Relaxed structures: Imm2 Cu2SnTe3(010) on P63mc InN(11-20)

4 cells of Cu2SnTe3(010) on 3 of InN(11-20), with [001] along [1-100]; the film is strained by +1.6% and −1.3% in the plane and −0.2% along its normal. The learned potential PET-MAD placed the film on the substrate, for up to three pairs of terminations. DFT then relaxed up to 6 Å on each side of the interface, with the rest of the substrate held and the rest of the film rigid, and the same atoms of each slab alone.

The interface (16 Cu, 78 In, 78 N, 8 Sn and 24 Te atoms), relaxed in r2SCAN+rVV10:
204
Lattice="0 6.1322 0 -17.1691 0 0 0 0 48" pbc="T T F"
N -16.458 1.997 6.92
N -10.735 1.997 6.92
N -5.012 1.997 6.92
N -13.596 4.13 6.923
N -7.873 4.13 6.923
N -2.15 4.13 6.923
In -14.432 2.245 7.169
In -8.709 2.245 7.169
In -2.986 2.245 7.169
In -11.57 3.882 7.172
In -5.847 3.882 7.172
In -0.124 3.882 7.172
In -17.159 0.993 8.672
N -13.599 1.031 8.717
In -11.436 0.993 8.672
N -7.876 1.031 8.717
In -5.713 0.993 8.672
N -2.153 1.031 8.717
N -16.46 5.1 8.718
In -14.297 5.137 8.675
N -10.738 5.1 8.718
In -8.574 5.137 8.675
N -5.014 5.1 8.718
In -2.851 5.137 8.675
N -16.474 2.032 10.474
N -10.751 2.032 10.474
N -5.028 2.032 10.474
In -14.304 2.053 10.511
In -8.581 2.053 10.511
In -2.858 2.053 10.511
In -17.166 4.077 10.512
N -13.613 4.099 10.474
In -11.443 4.077 10.512
N -7.89 4.099 10.474
In -5.72 4.077 10.512
N -2.167 4.099 10.474
In -17.159 1.022 12.253
N -13.603 1.022 12.253
In -11.435 1.022 12.253
N -7.88 1.022 12.253
In -5.713 1.022 12.253
N -2.157 1.022 12.253
N -16.464 5.11 12.253
In -14.297 5.11 12.253
N -10.741 5.11 12.253
In -8.574 5.11 12.253
N -5.018 5.11 12.253
In -2.851 5.11 12.253
N -16.464 2.044 14.023
In -14.297 2.044 14.023
N -10.741 2.044 14.023
In -8.574 2.044 14.023
N -5.018 2.044 14.023
In -2.851 2.044 14.023
In -17.159 4.088 14.023
N -13.603 4.088 14.023
In -11.435 4.088 14.023
N -7.88 4.088 14.023
In -5.713 4.088 14.023
N -2.157 4.088 14.023
In -17.159 1.022 15.794
N -13.603 1.022 15.794
In -11.435 1.022 15.794
N -7.88 1.022 15.794
In -5.713 1.022 15.794
N -2.157 1.022 15.794
N -16.464 5.11 15.794
In -14.297 5.11 15.794
N -10.741 5.11 15.794
In -8.574 5.11 15.794
N -5.018 5.11 15.794
In -2.851 5.11 15.794
N -16.464 2.044 17.564
In -14.297 2.044 17.564
N -10.741 2.044 17.564
In -8.574 2.044 17.564
N -5.018 2.044 17.564
In -2.851 2.044 17.564
In -17.159 4.088 17.564
N -13.603 4.088 17.564
In -11.435 4.088 17.564
N -7.88 4.088 17.564
In -5.713 4.088 17.564
N -2.157 4.088 17.564
In -17.159 1.022 19.334
N -13.603 1.022 19.334
In -11.435 1.022 19.334
N -7.88 1.022 19.334
In -5.713 1.022 19.334
N -2.157 1.022 19.334
N -16.464 5.11 19.334
In -14.297 5.11 19.334
N -10.741 5.11 19.334
In -8.574 5.11 19.334
N -5.018 5.11 19.334
In -2.851 5.11 19.334
N -16.464 2.044 21.104
In -14.297 2.044 21.104
N -10.741 2.044 21.104
In -8.574 2.044 21.104
N -5.018 2.044 21.104
In -2.851 2.044 21.104
In -17.159 4.088 21.104
N -13.603 4.088 21.104
In -11.435 4.088 21.104
N -7.88 4.088 21.104
In -5.713 4.088 21.104
N -2.157 4.088 21.104
In -17.159 1.022 22.874
N -13.603 1.022 22.874
In -11.435 1.022 22.874
N -7.88 1.022 22.874
In -5.713 1.022 22.874
N -2.157 1.022 22.874
N -16.464 5.11 22.874
In -14.297 5.11 22.874
N -10.741 5.11 22.874
In -8.574 5.11 22.874
N -5.018 5.11 22.874
In -2.851 5.11 22.874
In -8.585 2.05 24.622
In -14.335 2.067 24.619
N -10.739 2.073 24.622
In -11.459 4.097 24.623
N -7.853 4.066 24.612
In -5.689 4.053 24.606
N -2.166 4.059 24.62
In 0 4.094 24.648
N -16.501 2.029 24.69
N -4.999 2.016 24.663
In -2.819 2.005 24.679
N -13.62 4.11 24.677
In -8.558 5.118 26.313
N -10.711 5.155 26.35
N -7.918 1.033 26.409
In -5.758 0.994 26.397
N -13.559 1.09 26.386
In -11.395 1.064 26.395
In -2.892 5.01 26.432
N -16.45 5.112 26.446
N -5.071 5.093 26.389
In -14.3 5.191 26.411
N -2.184 0.912 26.474
In -0.002 1.012 26.508
N -2.239 3.839 28.043
In -14.149 2.192 28.119
In -5.745 4.047 28.114
In -0.158 3.982 28.081
In -3.023 1.944 28.191
N -5.206 1.99 28.233
N -16.297 2.128 28.161
N -10.737 2.089 28.195
N -7.931 4.068 28.152
N -13.399 4.248 28.214
In -11.224 4.157 28.164
In -8.584 1.941 28.258
Cu -11.761 1.103 29.499
Te -8.874 5.276 29.657
Cu -6.218 1.576 29.801
Te -13.695 5.639 29.828
Cu -15.992 1.646 29.975
Te -4.882 5.511 30.336
Te -0.278 5.687 30.335
Cu -2.613 0.351 30.444
Te -10.679 0.967 31.897
Sn -12.626 3.847 32.043
Te -7.161 1.984 32.139
Sn -9.562 3.801 32.227
Te -15.12 2.123 32.28
Te -2.551 2.082 32.286
Sn -0.232 3.796 32.393
Sn -4.911 3.685 32.457
Cu -15.302 0.603 34.391
Cu -6.782 0.631 34.362
Cu -2.473 0.603 34.399
Cu -11.025 0.507 34.486
Te -13.2 5.283 34.482
Te -8.844 5.29 34.589
Te -4.643 5.409 34.603
Te -0.308 5.418 34.617
Te -15.346 2.284 36.34
Te -11.054 2.284 36.34
Te -6.762 2.284 36.34
Te -2.469 2.284 36.34
Cu -13.2 3.663 36.461
Cu -8.907 3.663 36.461
Cu -4.615 3.663 36.461
Cu -0.323 3.663 36.461
Te -13.207 5.046 38.637
Te -8.914 5.046 38.637
Te -4.622 5.046 38.637
Te -0.33 5.046 38.637
Sn -15.354 0.778 38.687
Sn -11.061 0.778 38.687
Sn -6.769 0.778 38.687
Sn -2.477 0.778 38.687
Cu -13.209 3.208 40.354
Cu -8.916 3.208 40.354
Cu -4.624 3.208 40.354
Cu -0.332 3.208 40.354
Te -15.356 2.116 41.081
Te -11.064 2.116 41.081
Te -6.771 2.116 41.081
Te -2.479 2.116 41.081

The strained slab of Imm2 Cu2SnTe3(010) alone (16 Cu, 8 Sn and 24 Te atoms), relaxed in r2SCAN+rVV10:
48
Lattice="0 6.1322 0 -17.1691 0 0 0 0 25.6" pbc="T T F"
Te -13.216 5.193 7.175
Te -8.924 5.193 7.175
Te -4.632 5.193 7.175
Te -0.34 5.193 7.175
Cu -15.363 0.128 7.916
Cu -11.07 0.128 7.916
Cu -6.778 0.128 7.916
Cu -2.486 0.128 7.916
Te -15.361 1.964 9.62
Te -11.069 1.964 9.62
Te -6.776 1.964 9.62
Te -2.484 1.964 9.62
Sn -13.215 3.839 9.561
Sn -8.922 3.839 9.561
Sn -4.63 3.839 9.561
Sn -0.338 3.839 9.561
Cu -15.357 0.583 11.79
Cu -11.065 0.583 11.79
Cu -6.773 0.583 11.79
Cu -2.48 0.582 11.79
Te -13.211 5.341 11.904
Te -8.919 5.341 11.904
Te -4.627 5.341 11.904
Te -0.334 5.341 11.904
Te -15.354 2.274 13.709
Te -11.062 2.274 13.709
Te -6.77 2.274 13.709
Te -2.478 2.274 13.709
Cu -13.208 3.654 13.83
Cu -8.916 3.654 13.83
Cu -4.623 3.654 13.83
Cu -0.331 3.654 13.83
Te -13.215 5.036 16.006
Te -8.923 5.036 16.006
Te -4.63 5.036 16.006
Te -0.338 5.036 16.006
Sn -15.362 0.768 16.056
Sn -11.07 0.768 16.056
Sn -6.778 0.768 16.056
Sn -2.485 0.768 16.056
Cu -13.217 3.199 17.723
Cu -8.925 3.199 17.723
Cu -4.633 3.199 17.723
Cu -0.34 3.199 17.723
Te -15.365 2.107 18.451
Te -11.072 2.107 18.451
Te -6.78 2.107 18.451
Te -2.488 2.107 18.451
